Relaxed surfaces of LiNbO2 (P63/mmc)

Miller indices refer to the conventional cell with roughly a = 2.9 Å, c = 10.4 Å. A slab's termination, or an adsorbate's site, needn't be the most stable one. Unless it was free, the lattice is the bulk crystal's, which may come from another functional.

A (11-26) slab (20 Li, 20 Nb and 40 O atoms), relaxed in r2SCAN:
80
Lattice="5.0286 0 0 0 13.5935 0 0 0 25.9251" pbc="T T F"
Nb 1.774 5.917 7.447
O 0.792 4.126 7.669
O 1.819 10.96 7.792
Li 4.686 1.953 8.032
Li 2.65 9.148 8.051
O 3.948 0.168 8.216
O 3.159 7.085 8.166
Nb 4.164 5.083 8.474
Nb 3.275 12.011 8.591
O 3.356 3.143 8.779
O 4.211 10.064 8.767
Li 4.868 7.978 9.116
Li 2.513 1.103 9.192
O 0.809 6.094 9.303
O 1.738 12.859 9.536
Nb 1.657 4.134 9.6
Nb 0.894 10.967 9.636
O 0.831 2.181 9.861
O 1.681 9.013 9.867
Li 0.037 0.242 10.084
Li 2.46 7.091 10.151
O 3.345 5.178 10.438
O 4.235 11.984 10.472
Nb 4.188 3.223 10.73
Nb 3.368 10.033 10.743
O 3.351 1.284 11.02
O 4.19 8.065 10.975
Li 5.008 6.129 11.303
Li 2.515 12.952 11.353
O 0.838 4.237 11.565
O 1.683 11.011 11.611
Nb 0.84 9.075 11.84
Nb 1.672 2.292 11.852
O 0.834 0.358 12.136
O 1.678 7.127 12.103
Li 2.511 5.225 12.389
Li 0.01 12.041 12.4
O 3.348 3.318 12.698
O 4.197 10.095 12.7
Nb 4.186 1.371 12.973
Nb 3.356 8.144 12.952
O 4.195 6.197 13.227
O 3.346 13.013 13.225
Li 0.003 4.29 13.536
Li 2.504 11.067 13.525
O 0.836 2.388 13.822
O 1.68 9.157 13.789
Nb 1.674 0.44 14.085
Nb 0.843 7.223 14.073
O 0.831 12.098 14.315
O 1.676 5.278 14.36
Li 2.535 3.386 14.622
Li 5.028 10.156 14.572
O 4.192 8.231 14.905
O 3.353 1.45 14.951
Nb 3.354 6.292 15.195
Nb 4.175 13.076 15.183
O 4.198 4.337 15.487
O 3.308 11.125 15.453
Li 0.055 2.424 15.774
Li 2.477 9.273 15.841
O 0.834 0.502 16.058
O 1.684 7.335 16.064
Nb 0.857 5.381 16.325
Nb 1.62 12.142 16.29
O 0.777 10.25 16.39
O 1.705 3.421 16.622
Li 0.001 8.412 16.734
Li 2.675 1.537 16.809
O 4.187 6.372 17.146
O 3.331 13.045 17.158
Nb 4.268 11.098 17.334
Nb 3.379 4.432 17.451
O 3.595 9.347 17.709
O 4.384 2.43 17.759
Li 4.893 0.367 17.874
Li 2.857 7.562 17.893
O 0.695 12.149 18.134
O 1.723 5.389 18.256
Nb 0.74 3.598 18.479

A (11-26) slab (20 Li, 20 Nb and 40 O atoms), relaxed in r2SCAN with the first 32 atoms held:
80
Lattice="5.0286 0 0 0 13.5935 0 0 0 25.6586" pbc="T T F"
Nb 4.19 5.08 10.734
Nb 3.352 11.876 10.734
O 3.352 3.133 11
O 4.19 9.93 11
Li 2.514 1.216 11.291
Li 0 8.013 11.291
O 0.838 6.096 11.582
O 1.676 12.892 11.582
Nb 1.676 4.149 11.848
Nb 0.838 10.946 11.848
O 0.838 2.203 12.115
O 1.676 9 12.115
Li 0 0.286 12.405
Li 2.514 7.083 12.405
O 3.352 5.166 12.696
O 4.19 11.962 12.696
Nb 4.19 3.219 12.963
Nb 3.352 10.016 12.963
O 3.352 1.273 13.229
O 4.19 8.07 13.229
Li 0 6.153 13.52
Li 2.514 12.949 13.52
O 0.838 4.235 13.811
O 1.676 11.032 13.811
Nb 1.676 2.289 14.077
Nb 0.838 9.086 14.077
O 0.838 0.343 14.344
O 1.676 7.14 14.344
Li 2.514 5.223 14.634
Li 0 12.019 14.634
O 3.352 3.305 14.925
O 4.19 10.102 14.925
Nb 0.764 0.956 7.448
Nb 1.75 7.752 7.448
O 0.774 5.933 7.688
O 1.74 12.729 7.688
Li 4.911 4.101 8.048
Li 2.632 10.898 8.048
O 4.403 2.125 8.161
O 3.14 8.922 8.161
Nb 3.387 0.143 8.472
Nb 4.156 6.94 8.472
O 3.355 4.979 8.784
O 4.188 11.776 8.784
Li 2.69 3.044 9.118
Li 4.853 9.841 9.118
O 1.71 1.149 9.307
O 0.804 7.946 9.307
Nb 1.663 5.997 9.617
Nb 0.852 12.793 9.617
O 0.848 4.053 9.873
O 1.666 10.85 9.873
Li 0.062 2.144 10.158
Li 2.452 8.941 10.158
O 4.197 0.242 10.447
O 3.346 7.039 10.447
Nb 4.173 1.345 15.198
Nb 3.37 8.142 15.198
O 4.236 6.192 15.485
O 3.307 12.988 15.485
Li 0.008 4.331 15.871
Li 2.507 11.128 15.871
O 0.821 2.379 16.068
O 1.694 9.176 16.068
Nb 1.615 0.422 16.314
Nb 0.899 7.219 16.314
O 1.724 5.32 16.415
O 0.79 12.117 16.415
Li 2.483 3.502 16.741
Li 0.031 10.299 16.741
O 3.327 1.283 17.179
O 4.216 8.08 17.179
Nb 3.257 6.166 17.364
Nb 4.286 12.963 17.364
O 3.928 4.396 17.71
O 3.615 11.193 17.71
Li 4.677 2.506 17.903
Li 2.866 9.303 17.903
O 0.698 0.404 18.152
O 1.816 7.201 18.152
